Relaxed structures from a DFT study of the reaction C (second layer) + Si (top layer) → C (top layer) + Si (second layer) (direct exchange between the top two layers; the two bonded atoms swap places directly, with no adatom or vacancy to help) on clean Si(001)-2×1, strained by +3.0% in its plane

They can include metastable forms and reference structures, such as a clean host or a free molecule. Learned potentials proposed many of the starting structures, and made any amorphous part.

A slab (CH32Si111), relaxed in r2SCAN+rVV10 with the first 64 atoms held:
144
Lattice="15.836 0 0 0 15.836 0 0 0 22.5" pbc="T T F"
H 1.98 0.826 6
H 5.939 0.826 6
H 9.898 0.826 6
H 13.857 0.826 6
H 1.98 3.134 6
H 5.939 3.134 6
H 9.898 3.134 6
H 13.857 3.134 6
H 1.98 4.785 6
H 5.939 4.785 6
H 9.898 4.785 6
H 13.857 4.785 6
H 1.98 7.093 6
H 5.939 7.093 6
H 9.898 7.093 6
H 13.857 7.093 6
H 1.98 8.743 6
H 5.939 8.743 6
H 9.898 8.743 6
H 13.857 8.743 6
H 1.98 11.052 6
H 5.939 11.052 6
H 9.898 11.052 6
H 13.857 11.052 6
H 1.98 12.703 6
H 5.939 12.703 6
H 9.898 12.703 6
H 13.857 12.703 6
H 1.98 15.011 6
H 5.939 15.011 6
H 9.898 15.011 6
H 13.857 15.011 6
Si 1.98 1.98 6.943
Si 5.939 1.98 6.943
Si 9.898 1.98 6.943
Si 13.857 1.98 6.943
Si 1.98 5.939 6.943
Si 5.939 5.939 6.943
Si 9.898 5.939 6.943
Si 13.857 5.939 6.943
Si 1.98 9.898 6.943
Si 5.939 9.898 6.943
Si 9.898 9.898 6.943
Si 13.857 9.898 6.943
Si 1.98 13.857 6.943
Si 5.939 13.857 6.943
Si 9.898 13.857 6.943
Si 13.857 13.857 6.943
Si 0 1.98 8.273
Si 3.959 1.98 8.273
Si 7.918 1.98 8.273
Si 11.877 1.98 8.273
Si 0 5.939 8.273
Si 3.959 5.939 8.273
Si 7.918 5.939 8.273
Si 11.877 5.939 8.273
Si 0 9.898 8.273
Si 3.959 9.898 8.273
Si 7.918 9.898 8.273
Si 11.877 9.898 8.273
Si 0 13.857 8.273
Si 3.959 13.857 8.273
Si 7.918 13.857 8.273
Si 11.877 13.857 8.273
Si 4.005 0.003 9.583
Si 7.898 0.001 9.595
Si 11.924 -0.001 9.607
Si 15.813 0.003 9.602
Si 7.851 3.946 9.567
Si 3.997 3.974 9.615
Si 11.89 3.964 9.609
Si 15.794 3.962 9.593
Si 0.001 7.913 9.6
Si 4.033 7.904 9.595
Si 7.919 7.921 9.597
Si 11.907 7.91 9.642
Si 3.963 11.883 9.591
Si 7.868 11.881 9.594
Si 11.892 11.877 9.603
Si 15.767 11.876 9.6
Si 2.005 0.009 10.815
Si 9.909 0.002 10.838
Si 9.834 3.886 10.794
Si 1.966 3.973 10.824
Si 2.035 7.909 10.824
Si 1.941 11.883 10.817
Si 9.872 11.897 10.83
Si 9.88 7.843 10.927
Si 5.948 0.02 10.998
Si 13.877 0.013 11.042
Si 5.961 3.982 11.043
Si 13.849 3.957 11.015
Si 5.997 7.894 11.014
Si 13.897 7.912 11.021
Si 5.907 11.901 11.002
Si 13.825 11.87 11.049
Si 9.874 1.947 12.116
Si 1.987 1.989 12.097
Si 9.743 5.783 12.135
Si 2.084 5.941 12.131
Si 1.978 9.899 12.092
Si 9.878 9.943 12.13
Si 1.972 13.866 12.098
Si 9.904 13.854 12.118
Si 5.881 9.904 12.327
Si 5.936 1.984 12.383
Si 13.858 2.006 12.424
Si 6.298 5.949 12.441
Si 13.899 5.929 12.381
Si 13.857 9.868 12.427
Si 5.903 13.89 12.373
Si 13.858 13.865 12.419
C 8.126 5.934 13.298
Si 11.766 5.991 13.541
Si 7.931 9.811 13.525
Si 3.844 1.896 13.595
Si 11.733 1.935 13.609
Si 0.143 2.1 13.623
Si 7.988 2.254 13.609
Si 0.183 5.835 13.618
Si 4.038 6.032 13.633
Si 11.732 9.739 13.629
Si 3.83 9.803 13.595
Si 0.141 9.977 13.619
Si 0.129 13.769 13.619
Si 3.822 13.978 13.609
Si 7.99 13.964 13.57
Si 11.755 13.967 13.622
Si 8.885 7.626 13.784
Si 8.958 0.224 14.228
Si 10.798 4.021 14.222
Si 8.822 11.862 14.243
Si 1.015 0.016 14.323
Si 3.029 3.996 14.317
Si 1.058 7.904 14.327
Si 2.965 11.887 14.309
Si 11.086 11.852 14.405
Si 8.469 4.432 14.629
Si 10.972 7.797 14.861
Si 3.294 7.91 14.947
Si 3.242 0.024 14.966
Si 11.161 0.049 14.974
Si 0.797 3.97 14.981
Si 0.743 11.876 14.951

A slab (CH32Si111), relaxed in r2SCAN+rVV10 with the first 64 atoms held:
144
Lattice="15.836 0 0 0 15.836 0 0 0 22.5" pbc="T T F"
H 1.98 0.826 6
H 5.939 0.826 6
H 9.898 0.826 6
H 13.857 0.826 6
H 1.98 3.134 6
H 5.939 3.134 6
H 9.898 3.134 6
H 13.857 3.134 6
H 1.98 4.785 6
H 5.939 4.785 6
H 9.898 4.785 6
H 13.857 4.785 6
H 1.98 7.093 6
H 5.939 7.093 6
H 9.898 7.093 6
H 13.857 7.093 6
H 1.98 8.743 6
H 5.939 8.743 6
H 9.898 8.743 6
H 13.857 8.743 6
H 1.98 11.052 6
H 5.939 11.052 6
H 9.898 11.052 6
H 13.857 11.052 6
H 1.98 12.703 6
H 5.939 12.703 6
H 9.898 12.703 6
H 13.857 12.703 6
H 1.98 15.011 6
H 5.939 15.011 6
H 9.898 15.011 6
H 13.857 15.011 6
Si 1.98 1.98 6.943
Si 5.939 1.98 6.943
Si 9.898 1.98 6.943
Si 13.857 1.98 6.943
Si 1.98 5.939 6.943
Si 5.939 5.939 6.943
Si 9.898 5.939 6.943
Si 13.857 5.939 6.943
Si 1.98 9.898 6.943
Si 5.939 9.898 6.943
Si 9.898 9.898 6.943
Si 13.857 9.898 6.943
Si 1.98 13.857 6.943
Si 5.939 13.857 6.943
Si 9.898 13.857 6.943
Si 13.857 13.857 6.943
Si 0 1.98 8.273
Si 3.959 1.98 8.273
Si 7.918 1.98 8.273
Si 11.877 1.98 8.273
Si 0 5.939 8.273
Si 3.959 5.939 8.273
Si 7.918 5.939 8.273
Si 11.877 5.939 8.273
Si 0 9.898 8.273
Si 3.959 9.898 8.273
Si 7.918 9.898 8.273
Si 11.877 9.898 8.273
Si 0 13.857 8.273
Si 3.959 13.857 8.273
Si 7.918 13.857 8.273
Si 11.877 13.857 8.273
Si 3.98 0 9.606
Si 7.88 0 9.61
Si 11.894 0 9.61
Si 15.779 0 9.598
Si 4.022 3.97 9.604
Si 7.892 3.96 9.592
Si 11.931 3.955 9.601
Si 15.814 3.963 9.611
Si 3.963 7.918 9.596
Si 7.856 7.918 9.584
Si 11.898 7.918 9.585
Si 15.775 7.918 9.593
Si 4.021 11.866 9.603
Si 7.891 11.876 9.591
Si 11.932 11.881 9.6
Si 15.814 11.872 9.61
Si 1.951 0.001 10.823
Si 9.91 3.93 10.803
Si 2.012 3.966 10.823
Si 1.941 7.917 10.822
Si 9.871 7.919 10.78
Si 2.011 11.87 10.823
Si 9.91 11.906 10.801
Si 9.883 -0.001 10.863
Si 5.929 -0.001 11.038
Si 13.838 -0.001 11.039
Si 5.975 3.992 11.047
Si 5.904 7.917 11.013
Si 13.83 7.918 11.026
Si 5.975 11.843 11.045
Si 13.871 3.967 11.056
Si 13.871 11.869 11.055
Si 9.911 5.912 12.022
Si 9.912 9.925 12.022
Si 1.984 1.984 12.104
Si 9.921 1.984 12.133
Si 1.982 5.943 12.113
Si 1.982 9.893 12.111
Si 9.921 13.849 12.132
Si 1.983 13.853 12.104
Si 5.928 2.003 12.404
Si 13.854 1.979 12.432
Si 5.975 5.991 12.448
Si 13.842 5.966 12.436
Si 5.976 9.843 12.447
Si 13.84 9.87 12.437
Si 5.93 13.831 12.403
Si 13.852 13.856 12.432
Si 0.133 1.888 13.618
Si 11.75 2.01 13.646
Si 3.832 2.093 13.621
Si 8.024 2.067 13.605
Si 3.844 5.856 13.63
Si 11.696 5.875 13.602
Si 0.124 6.047 13.634
Si 8.139 6.257 13.602
Si 8.139 9.578 13.602
Si 0.125 9.786 13.633
Si 3.844 9.977 13.625
Si 11.694 9.968 13.605
Si 3.833 13.746 13.618
Si 8.025 13.762 13.606
Si 11.748 13.821 13.646
Si 0.132 13.948 13.618
C 8.842 7.917 14.144
Si 10.651 7.92 14.22
Si 2.971 0.001 14.32
Si 1.01 3.97 14.333
Si 8.976 4.144 14.328
Si 2.94 7.916 14.347
Si 8.985 11.688 14.331
Si 1.009 11.865 14.331
Si 8.979 15.833 14.256
Si 11.186 15.834 14.777
Si 11.184 3.968 14.908
Si 11.192 11.868 14.928
Si 0.751 0 14.951
Si 3.238 3.971 14.984
Si 0.716 7.917 15.01
Si 3.237 11.864 14.972

A slab (CH32Si111), relaxed in r2SCAN+rVV10 with the first 64 atoms held:
144
Lattice="15.836 0 0 0 15.836 0 0 0 22.5" pbc="T T F"
H 1.98 0.826 6
H 5.939 0.826 6
H 9.898 0.826 6
H 13.857 0.826 6
H 1.98 3.134 6
H 5.939 3.134 6
H 9.898 3.134 6
H 13.857 3.134 6
H 1.98 4.785 6
H 5.939 4.785 6
H 9.898 4.785 6
H 13.857 4.785 6
H 1.98 7.093 6
H 5.939 7.093 6
H 9.898 7.093 6
H 13.857 7.093 6
H 1.98 8.743 6
H 5.939 8.743 6
H 9.898 8.743 6
H 13.857 8.743 6
H 1.98 11.052 6
H 5.939 11.052 6
H 9.898 11.052 6
H 13.857 11.052 6
H 1.98 12.703 6
H 5.939 12.703 6
H 9.898 12.703 6
H 13.857 12.703 6
H 1.98 15.011 6
H 5.939 15.011 6
H 9.898 15.011 6
H 13.857 15.011 6
Si 1.98 1.98 6.943
Si 5.939 1.98 6.943
Si 9.898 1.98 6.943
Si 13.857 1.98 6.943
Si 1.98 5.939 6.943
Si 5.939 5.939 6.943
Si 9.898 5.939 6.943
Si 13.857 5.939 6.943
Si 1.98 9.898 6.943
Si 5.939 9.898 6.943
Si 9.898 9.898 6.943
Si 13.857 9.898 6.943
Si 1.98 13.857 6.943
Si 5.939 13.857 6.943
Si 9.898 13.857 6.943
Si 13.857 13.857 6.943
Si 0 1.98 8.273
Si 3.959 1.98 8.273
Si 7.918 1.98 8.273
Si 11.877 1.98 8.273
Si 0 5.939 8.273
Si 3.959 5.939 8.273
Si 7.918 5.939 8.273
Si 11.877 5.939 8.273
Si 0 9.898 8.273
Si 3.959 9.898 8.273
Si 7.918 9.898 8.273
Si 11.877 9.898 8.273
Si 0 13.857 8.273
Si 3.959 13.857 8.273
Si 7.918 13.857 8.273
Si 11.877 13.857 8.273
Si 3.992 0.01 9.617
Si 7.875 0.001 9.605
Si 15.782 0.003 9.601
Si 4.001 3.96 9.581
Si 7.886 3.962 9.58
Si 11.926 3.955 9.585
Si 15.816 3.957 9.604
Si 3.989 7.91 9.616
Si 7.859 7.919 9.597
Si 11.895 7.923 9.598
Si 15.781 7.917 9.596
Si 4.013 11.874 9.595
Si 7.901 11.874 9.604
Si 11.919 11.879 9.613
Si 15.812 11.878 9.608
Si 11.91 15.832 9.594
Si 1.955 0.005 10.825
Si 2.008 3.96 10.822
Si 9.907 3.955 10.78
Si 1.952 7.914 10.822
Si 9.868 7.961 10.809
Si 2.008 11.876 10.822
Si 9.897 15.794 10.813
Si 9.908 11.875 10.855
Si 13.836 0.002 11.044
Si 5.937 3.97 10.997
Si 13.867 3.952 11.03
Si 13.832 7.918 11.031
Si 5.961 11.868 11.028
Si 5.947 0.029 11.066
Si 5.936 7.89 11.067
Si 13.871 11.883 11.051
Si 9.905 1.952 12.036
Si 9.877 5.962 12.016
Si 1.984 1.983 12.111
Si 1.983 5.937 12.11
Si 1.979 9.895 12.104
Si 9.884 9.898 12.145
Si 1.98 13.857 12.106
Si 9.917 13.852 12.133
Si 13.841 1.99 12.435
Si 5.965 2.054 12.438
Si 13.862 5.928 12.405
Si 5.939 9.888 12.427
Si 13.857 9.889 12.426
Si 5.93 13.853 12.404
Si 13.842 13.867 12.444
Si 5.98 5.879 12.451
Si 11.718 5.936 13.541
Si 0.125 1.887 13.626
Si 11.702 1.907 13.617
Si 3.841 2.101 13.63
Si 8.116 2.319 13.59
Si 8.153 5.705 13.601
Si 3.843 5.823 13.627
Si 0.127 6.034 13.627
Si 0.131 9.793 13.625
Si 3.829 9.987 13.618
Si 11.759 9.989 13.647
Si 3.831 13.758 13.618
Si 8.024 13.901 13.605
Si 0.128 13.958 13.622
Si 8.023 9.735 13.662
Si 11.729 13.854 13.656
C 8.813 3.994 14.103
Si 10.622 3.941 14.181
Si 2.974 0.013 14.327
Si 8.934 0.172 14.311
Si 1.004 3.96 14.343
Si 2.959 7.902 14.329
Si 10.802 7.95 14.308
Si 8.951 11.822 14.318
Si 1.006 11.876 14.329
Si 8.602 7.747 14.888
Si 11.166 11.902 14.925
Si 11.143 15.827 14.869
Si 0.748 0.004 14.963
Si 3.227 3.964 15.001
Si 0.733 7.913 14.982
Si 3.23 11.873 14.965

A slab (CH32Si111), relaxed in r2SCAN+rVV10 with the first 64 atoms held:
144
Lattice="15.836 0 0 0 15.836 0 0 0 22.5" pbc="T T F"
H 1.98 0.826 6
H 5.939 0.826 6
H 9.898 0.826 6
H 13.857 0.826 6
H 1.98 3.134 6
H 5.939 3.134 6
H 9.898 3.134 6
H 13.857 3.134 6
H 1.98 4.785 6
H 5.939 4.785 6
H 9.898 4.785 6
H 13.857 4.785 6
H 1.98 7.093 6
H 5.939 7.093 6
H 9.898 7.093 6
H 13.857 7.093 6
H 1.98 8.743 6
H 5.939 8.743 6
H 9.898 8.743 6
H 13.857 8.743 6
H 1.98 11.052 6
H 5.939 11.052 6
H 9.898 11.052 6
H 13.857 11.052 6
H 1.98 12.703 6
H 5.939 12.703 6
H 9.898 12.703 6
H 13.857 12.703 6
H 1.98 15.011 6
H 5.939 15.011 6
H 9.898 15.011 6
H 13.857 15.011 6
Si 1.98 1.98 6.943
Si 5.939 1.98 6.943
Si 9.898 1.98 6.943
Si 13.857 1.98 6.943
Si 1.98 5.939 6.943
Si 5.939 5.939 6.943
Si 9.898 5.939 6.943
Si 13.857 5.939 6.943
Si 1.98 9.898 6.943
Si 5.939 9.898 6.943
Si 9.898 9.898 6.943
Si 13.857 9.898 6.943
Si 1.98 13.857 6.943
Si 5.939 13.857 6.943
Si 9.898 13.857 6.943
Si 13.857 13.857 6.943
Si 0 1.98 8.273
Si 3.959 1.98 8.273
Si 7.918 1.98 8.273
Si 11.877 1.98 8.273
Si 0 5.939 8.273
Si 3.959 5.939 8.273
Si 7.918 5.939 8.273
Si 11.877 5.939 8.273
Si 0 9.898 8.273
Si 3.959 9.898 8.273
Si 7.918 9.898 8.273
Si 11.877 9.898 8.273
Si 0 13.857 8.273
Si 3.959 13.857 8.273
Si 7.918 13.857 8.273
Si 11.877 13.857 8.273
Si 11.891 0 9.603
Si 15.767 0.001 9.6
Si 0.002 3.964 9.6
Si 4.033 3.973 9.595
Si 7.919 3.955 9.597
Si 11.908 3.967 9.64
Si 3.996 7.903 9.615
Si 7.851 7.93 9.568
Si 11.889 7.913 9.609
Si 15.794 7.915 9.593
Si 4.005 11.874 9.584
Si 7.898 11.876 9.596
Si 11.925 11.878 9.607
Si 15.813 11.874 9.601
Si 3.963 15.83 9.591
Si 7.868 15.832 9.595
Si 2.036 3.968 10.824
Si 1.966 7.902 10.824
Si 9.834 7.99 10.794
Si 2.005 11.868 10.815
Si 9.911 11.876 10.838
Si 1.941 15.83 10.818
Si 9.871 15.818 10.832
Si 9.881 4.033 10.921
Si 13.824 0.007 11.049
Si 5.998 3.981 11.016
Si 13.897 3.966 11.021
Si 5.961 7.893 11.044
Si 13.848 7.92 11.015
Si 5.948 11.856 10.999
Si 13.878 11.864 11.04
Si 5.906 15.811 11.003
Si 9.876 1.94 12.129
Si 1.978 1.979 12.09
Si 2.083 5.936 12.132
Si 9.745 6.088 12.133
Si 1.986 9.888 12.096
Si 9.875 9.929 12.116
Si 1.972 13.848 12.098
Si 9.905 13.86 12.12
Si 5.88 1.972 12.33
Si 13.857 2.01 12.426
Si 6.296 5.926 12.443
Si 13.9 5.948 12.381
Si 5.934 9.891 12.384
Si 13.859 9.871 12.424
Si 5.903 13.823 12.376
Si 13.858 13.848 12.417
C 8.127 5.941 13.297
Si 7.931 2.066 13.528
Si 11.765 5.888 13.54
Si 0.141 1.899 13.618
Si 3.826 2.074 13.597
Si 11.731 2.137 13.628
Si 4.037 5.842 13.636
Si 0.183 6.042 13.62
Si 7.988 9.624 13.609
Si 0.143 9.773 13.623
Si 11.735 9.946 13.609
Si 3.842 9.978 13.594
Si 3.82 13.735 13.613
Si 7.994 13.75 13.572
Si 11.757 13.744 13.623
Si 0.128 13.943 13.618
Si 8.881 4.252 13.793
Si 8.829 0.016 14.245
Si 10.8 7.86 14.223
Si 8.962 11.652 14.23
Si 1.058 3.973 14.327
Si 3.025 7.878 14.316
Si 1.012 11.859 14.32
Si 2.956 15.825 14.31
Si 11.093 0.024 14.411
Si 8.471 7.446 14.626
Si 10.973 4.081 14.858
Si 0.734 0.001 14.956
Si 3.295 3.965 14.954
Si 0.793 7.905 14.989
Si 11.165 11.828 14.979
Si 3.238 11.851 14.965

A slab (CH32Si111), relaxed in r2SCAN+rVV10 with the first 64 atoms held:
144
Lattice="15.836 0 0 0 15.836 0 0 0 22.5" pbc="T T F"
H 1.98 0.826 6
H 5.939 0.826 6
H 9.898 0.826 6
H 13.857 0.826 6
H 1.98 3.134 6
H 5.939 3.134 6
H 9.898 3.134 6
H 13.857 3.134 6
H 1.98 4.785 6
H 5.939 4.785 6
H 9.898 4.785 6
H 13.857 4.785 6
H 1.98 7.093 6
H 5.939 7.093 6
H 9.898 7.093 6
H 13.857 7.093 6
H 1.98 8.743 6
H 5.939 8.743 6
H 9.898 8.743 6
H 13.857 8.743 6
H 1.98 11.052 6
H 5.939 11.052 6
H 9.898 11.052 6
H 13.857 11.052 6
H 1.98 12.703 6
H 5.939 12.703 6
H 9.898 12.703 6
H 13.857 12.703 6
H 1.98 15.011 6
H 5.939 15.011 6
H 9.898 15.011 6
H 13.857 15.011 6
Si 1.98 1.98 6.943
Si 5.939 1.98 6.943
Si 9.898 1.98 6.943
Si 13.857 1.98 6.943
Si 1.98 5.939 6.943
Si 5.939 5.939 6.943
Si 9.898 5.939 6.943
Si 13.857 5.939 6.943
Si 1.98 9.898 6.943
Si 5.939 9.898 6.943
Si 9.898 9.898 6.943
Si 13.857 9.898 6.943
Si 1.98 13.857 6.943
Si 5.939 13.857 6.943
Si 9.898 13.857 6.943
Si 13.857 13.857 6.943
Si 0 1.98 8.273
Si 3.959 1.98 8.273
Si 7.918 1.98 8.273
Si 11.877 1.98 8.273
Si 0 5.939 8.273
Si 3.959 5.939 8.273
Si 7.918 5.939 8.273
Si 11.877 5.939 8.273
Si 0 9.898 8.273
Si 3.959 9.898 8.273
Si 7.918 9.898 8.273
Si 11.877 9.898 8.273
Si 0 13.857 8.273
Si 3.959 13.857 8.273
Si 7.918 13.857 8.273
Si 11.877 13.857 8.273
Si 3.998 0.002 9.61
Si 7.881 -0.002 9.605
Si 4.007 3.957 9.582
Si 7.889 3.963 9.603
Si 11.925 3.961 9.614
Si 15.818 3.956 9.6
Si 3.971 7.926 9.595
Si 7.865 7.924 9.616
Si 15.779 7.917 9.587
Si 4.007 11.879 9.588
Si 7.873 11.882 9.584
Si 11.93 11.887 9.6
Si 15.816 11.879 9.604
Si 11.932 15.833 9.581
Si 15.805 15.834 9.583
Si 11.866 7.888 9.653
Si 1.967 0.004 10.82
Si 9.902 3.872 10.826
Si 2.011 3.959 10.817
Si 1.948 7.927 10.815
Si 2.008 11.882 10.82
Si 9.892 12.001 10.778
Si 9.921 15.813 10.791
Si 9.835 8.034 10.94
Si 13.885 3.942 11.038
Si 5.944 3.957 11.012
Si 5.911 7.93 11.024
Si 13.846 7.905 11.025
Si 5.943 11.89 11.019
Si 13.876 11.881 11.043
Si 13.874 15.826 11.003
Si 5.944 0.011 11.055
Si 9.934 1.899 12.075
Si 2.001 1.981 12.107
Si 1.961 5.944 12.089
Si 1.987 9.904 12.103
Si 9.928 10.095 12.07
Si 1.992 13.861 12.105
Si 9.907 13.905 12.118
Si 5.787 5.939 12.325
Si 13.89 1.946 12.398
Si 5.975 2.007 12.426
Si 13.914 5.924 12.409
Si 5.946 9.915 12.398
Si 13.881 9.886 12.401
Si 5.954 13.853 12.424
Si 13.874 13.871 12.411
C 9.465 7.034 12.471
Si 9.732 5.233 12.699
Si 0.145 1.874 13.614
Si 11.786 1.894 13.558
Si 3.859 2.088 13.621
Si 8.105 2.13 13.608
Si 3.794 5.836 13.605
Si 0.148 6.044 13.619
Si 0.138 9.794 13.622
Si 11.802 9.806 13.639
Si 3.843 9.995 13.619
Si 8.06 10.064 13.592
Si 3.846 13.759 13.618
Si 8.058 13.798 13.636
Si 0.141 13.961 13.618
Si 11.773 13.953 13.608
Si 11.959 5.973 13.774
Si 9.367 8.146 13.922
Si 2.981 0.007 14.329
Si 8.949 0.053 14.312
Si 1.012 3.956 14.323
Si 2.945 7.919 14.322
Si 1.005 11.877 14.328
Si 10.894 11.865 14.32
Si 11.053 3.972 14.5
Si 8.7 4.256 14.627
Si 0.756 0.001 14.968
Si 11.185 0.023 14.955
Si 3.233 3.961 14.974
Si 0.725 7.919 14.99
Si 3.231 11.877 14.962
Si 8.665 11.903 15.005
Si 11.379 7.926 15.109

A slab (CH32Si111), relaxed in r2SCAN+rVV10 with the first 64 atoms held:
144
Lattice="15.836 0 0 0 15.836 0 0 0 22.5" pbc="T T F"
H 1.98 0.826 6
H 5.939 0.826 6
H 9.898 0.826 6
H 13.857 0.826 6
H 1.98 3.134 6
H 5.939 3.134 6
H 9.898 3.134 6
H 13.857 3.134 6
H 1.98 4.785 6
H 5.939 4.785 6
H 9.898 4.785 6
H 13.857 4.785 6
H 1.98 7.093 6
H 5.939 7.093 6
H 9.898 7.093 6
H 13.857 7.093 6
H 1.98 8.743 6
H 5.939 8.743 6
H 9.898 8.743 6
H 13.857 8.743 6
H 1.98 11.052 6
H 5.939 11.052 6
H 9.898 11.052 6
H 13.857 11.052 6
H 1.98 12.703 6
H 5.939 12.703 6
H 9.898 12.703 6
H 13.857 12.703 6
H 1.98 15.011 6
H 5.939 15.011 6
H 9.898 15.011 6
H 13.857 15.011 6
Si 1.98 1.98 6.943
Si 5.939 1.98 6.943
Si 9.898 1.98 6.943
Si 13.857 1.98 6.943
Si 1.98 5.939 6.943
Si 5.939 5.939 6.943
Si 9.898 5.939 6.943
Si 13.857 5.939 6.943
Si 1.98 9.898 6.943
Si 5.939 9.898 6.943
Si 9.898 9.898 6.943
Si 13.857 9.898 6.943
Si 1.98 13.857 6.943
Si 5.939 13.857 6.943
Si 9.898 13.857 6.943
Si 13.857 13.857 6.943
Si 0 1.98 8.273
Si 3.959 1.98 8.273
Si 7.918 1.98 8.273
Si 11.877 1.98 8.273
Si 0 5.939 8.273
Si 3.959 5.939 8.273
Si 7.918 5.939 8.273
Si 11.877 5.939 8.273
Si 0 9.898 8.273
Si 3.959 9.898 8.273
Si 7.918 9.898 8.273
Si 11.877 9.898 8.273
Si 0 13.857 8.273
Si 3.959 13.857 8.273
Si 7.918 13.857 8.273
Si 11.877 13.857 8.273
Si 3.983 0 9.605
Si 15.815 -0.001 9.591
Si 11.979 3.944 9.57
Si 3.996 3.959 9.588
Si 7.869 3.957 9.572
Si 15.832 3.958 9.603
Si 3.905 7.918 9.565
Si 15.779 7.917 9.579
Si -0.001 11.88 9.6
Si 3.996 11.874 9.588
Si 7.872 11.883 9.567
Si 11.986 11.894 9.562
Si 7.875 15.831 9.598
Si 11.935 15.833 9.59
Si 7.847 7.931 9.664
Si 11.783 7.902 9.776
Si 9.928 3.709 10.662
Si 9.938 12.098 10.658
Si 1.972 -0.002 10.844
Si 2.01 3.957 10.845
Si 1.93 7.917 10.842
Si 2.01 11.876 10.843
Si 9.908 15.797 10.788
Si 5.831 7.918 10.937
Si 5.948 3.953 11.002
Si 13.901 3.954 11.043
Si 13.855 7.916 11.007
Si 5.949 11.872 10.999
Si 13.907 11.881 11.036
Si 5.936 15.833 11.028
Si 13.879 15.831 11.014
Si 9.614 8.168 11.281
Si 9.923 1.867 12.057
Si 1.999 1.977 12.118
Si 2.016 5.937 12.115
Si 2.006 9.896 12.114
Si 10.052 10.382 12.111
Si 1.999 13.855 12.117
Si 9.95 13.905 12.088
Si 5.92 5.97 12.318
Si 5.898 9.859 12.327
Si 5.926 1.991 12.395
Si 13.907 1.964 12.404
Si 10.069 5.132 12.417
Si 13.959 5.958 12.392
Si 13.945 9.88 12.38
Si 5.916 13.834 12.384
Si 13.906 13.864 12.41
Si 8.144 6.214 13.243
C 9.018 7.9 13.216
Si 8.081 9.586 13.339
Si 11.772 1.919 13.542
Si 8.056 2.064 13.539
Si 11.851 9.812 13.54
Si 8.039 13.723 13.529
Si 0.16 1.884 13.634
Si 3.846 2.076 13.625
Si 3.871 5.848 13.623
Si 0.188 6.036 13.636
Si 11.877 6.128 13.59
Si 0.174 9.798 13.631
Si 3.855 9.985 13.624
Si 3.844 13.754 13.626
Si 0.16 13.948 13.632
Si 11.79 13.876 13.589
Si 8.919 11.558 14.247
Si 1.039 3.957 14.298
Si 2.989 7.915 14.293
Si 1.032 11.873 14.298
Si 2.989 15.834 14.295
Si 8.965 15.807 14.288
Si 11.135 4.059 14.406
Si 8.818 4.231 14.42
Si 10.587 7.96 14.461
Si 11.228 11.802 14.628
Si 11.181 15.829 14.845
Si 3.275 3.962 14.997
Si 0.766 7.919 15.013
Si 3.267 11.87 14.999
Si 0.762 15.833 14.996
